Relaxed point defects in W2C (P-31m)

Each is one defect in a periodic cell, named by the atoms that it adds and removes. Nearby atoms may have rearranged, and its site needn't be the most stable one. Unless it was free, the lattice is the bulk crystal's, which may come from another functional.

Ti in place of one W atom (C24TiW47), relaxed in r2SCAN:
72
Lattice="0 0 9.488 5.2264 9.0524 0 -10.4528 0 0" pbc="T T T"
C -5.225 0 0.011
C -0.004 0 0.012
Ti -8.691 0 1.154
W -3.494 0 1.18
W -6.097 1.517 1.172
W -0.888 1.513 1.163
W -3.472 3.026 1.179
W 1.745 3.034 1.184
W -6.112 4.527 1.181
W -0.885 4.525 1.181
W -3.482 6.019 1.184
W 1.754 6.027 1.179
W -0.871 7.535 1.172
W 4.338 7.54 1.163
C -7.844 1.509 2.357
C -2.614 1.507 2.381
C -5.223 3.02 2.376
C -0.003 3.009 2.37
C -5.229 6.044 2.37
C 0.003 6.032 2.376
C -2.618 7.543 2.357
C 2.612 7.545 2.381
W -6.972 0 3.552
W -1.73 0 3.575
W -9.564 1.516 3.58
W -4.36 1.502 3.573
W -6.974 3.016 3.566
W -1.745 3.019 3.574
W -4.344 4.531 3.565
W 0.883 4.522 3.565
W -1.747 6.036 3.566
W 3.481 6.034 3.574
W -4.337 7.537 3.58
W 0.866 7.55 3.573
C -10.44 0 4.731
C -5.238 0 4.74
C -7.838 4.523 4.743
C -2.612 4.529 4.743
W -8.717 0 5.921
W -3.493 0 5.915
W -6.096 1.504 5.918
W -0.868 1.5 5.918
W -8.705 3.02 5.917
W -3.484 3.025 5.918
W -6.103 4.528 5.921
W -0.877 4.524 5.921
W -3.478 6.032 5.917
W 1.743 6.027 5.918
W -0.87 7.549 5.918
W 4.359 7.552 5.918
C -7.842 1.507 7.123
C -2.615 1.511 7.11
C -5.229 3.018 7.118
C 0.002 3.012 7.118
C -5.224 6.041 7.118
C -0.003 6.034 7.118
C -2.616 7.545 7.123
C 2.611 7.542 7.11
W -6.947 0 8.305
W -1.732 0 8.309
W -4.358 1.501 8.312
W 0.859 1.496 8.32
W -6.969 3.013 8.321
W -1.749 3.019 8.313
W -4.35 4.532 8.312
W 0.877 4.52 8.312
W -1.743 6.04 8.321
W 3.478 6.033 8.313
W -4.367 7.556 8.32
W 0.869 7.552 8.312
C -7.837 4.527 9.478
C -2.611 4.525 9.478

Ti in place of one C atom (C23TiW48), relaxed in r2SCAN:
72
Lattice="0 0 9.488 5.2264 9.0524 0 -10.4528 0 0" pbc="T T T"
W -1.097 1.425 0.957
W -8.525 2.864 0.957
W -0.831 4.764 0.957
W -8.747 0.019 1.196
W -6.03 1.493 1.19
W -3.449 3.039 1.196
W -6.096 4.535 1.166
W -3.493 6.031 1.166
W 1.744 5.994 1.196
W -6.09 7.538 1.166
W -0.891 7.609 1.19
W 1.695 9.002 1.19
C -7.776 1.472 2.372
C -2.677 1.472 2.372
C -5.226 3.045 2.372
Ti 0 3.017 2.372
C -5.226 6.035 2.372
C 0 6.108 2.372
C -2.637 7.53 2.372
C 2.637 7.53 2.372
W -1.706 0.019 3.548
W -7.003 3.039 3.548
W -1.744 5.994 3.548
W -4.422 1.493 3.554
W -4.356 4.535 3.578
W -6.96 6.031 3.578
W -4.363 7.538 3.578
W 0.891 7.609 3.554
W -1.695 9.002 3.554
W -9.356 1.425 3.787
W -1.928 2.864 3.787
W 0.831 4.764 3.787
C -5.226 0 4.769
C -7.807 4.523 4.77
C -2.627 4.556 4.77
C 5.208 9.026 4.77
W -6.086 1.513 5.912
W -0.876 1.477 5.948
W -8.68 3.029 5.948
W -6.092 4.526 5.93
W -0.896 4.546 5.948
W -3.487 6.04 5.93
W 4.352 7.539 5.93
W -0.881 7.552 5.912
W 1.74 9.04 5.912
W -3.492 3.028 5.954
W 1.755 6.037 5.954
W -3.489 9.041 5.954
C -7.808 1.49 7.116
C -2.645 1.49 7.116
C -5.226 3.012 7.116
C 0 3.017 7.116
C -5.226 6.035 7.116
C 0 6.072 7.116
C -2.609 7.546 7.116
C 2.609 7.546 7.116
W -9.577 1.477 8.284
W -4.367 1.513 8.32
W -6.961 3.028 8.278
W -1.772 3.029 8.284
W -4.361 4.526 8.302
W 0.896 4.546 8.284
W -1.755 6.037 8.278
W 3.487 6.04 8.302
W -4.352 7.539 8.302
W 0.881 7.552 8.32
W -1.74 9.04 8.32
W 3.489 9.041 8.278
C -5.226 0 9.463
C -2.645 4.523 9.461
C 2.627 4.556 9.461
C -5.208 9.026 9.461
